Relaxed surfaces of Hg2TeSe (R3m)

Miller indices refer to the conventional cell with roughly a = 4.5 Å, c = 22.1 Å. A slab's termination, or an adsorbate's site, needn't be the most stable one. Unless it was free, the lattice is the bulk crystal's, which may come from another functional.

A (11-20) slab with H added as an adsorbate (HHg8Se4Te4), relaxed in RPBE with the first 8 atoms held:
17
Lattice="8.0274 0 0 -2.6844 7.5789 0 0 0 21.223" pbc="T T F"
Te 5.414 4.54 5.64
Se 2.674 0.862 5.911
Hg -2.331 7.225 6.378
Hg 2.952 3.472 6.497
Te 6.581 0.909 8.201
Hg -1.342 3.79 8.201
Se 1.239 4.704 8.201
Hg 1.151 7.516 8.201
Hg 2.564 3.63 10.382
Se 2.566 0.862 10.587
Te 5.269 4.697 10.609
Hg 7.887 0.064 10.68
Hg 4.382 0.236 12.343
Hg 6.81 3.299 12.474
Se 1.084 4.86 12.633
Te 6.858 0.71 13.448
H 1.86 4.23 13.733

A (11-20) slab with H added as an adsorbate (HHg8Se4Te4), relaxed in RPBE with the first 8 atoms held:
17
Lattice="8.0274 0 0 -2.6844 7.5789 0 0 0 21.223" pbc="T T F"
Te 5.414 4.54 5.64
Se 2.674 0.862 5.911
Hg -2.331 7.225 6.378
Hg 2.952 3.472 6.497
Te 6.581 0.909 8.201
Hg -1.342 3.79 8.201
Se 1.239 4.704 8.201
Hg 1.151 7.516 8.201
Se 2.339 1.025 10.271
Te 5.114 4.737 10.493
Hg 2.26 3.937 10.634
Hg 7.66 0.081 10.768
H 3.051 0.61 11.502
Hg 6.719 3.55 12.431
Se 1.305 4.122 13.14
Te 7.087 0.873 13.447
Hg 2.62 6.328 13.53
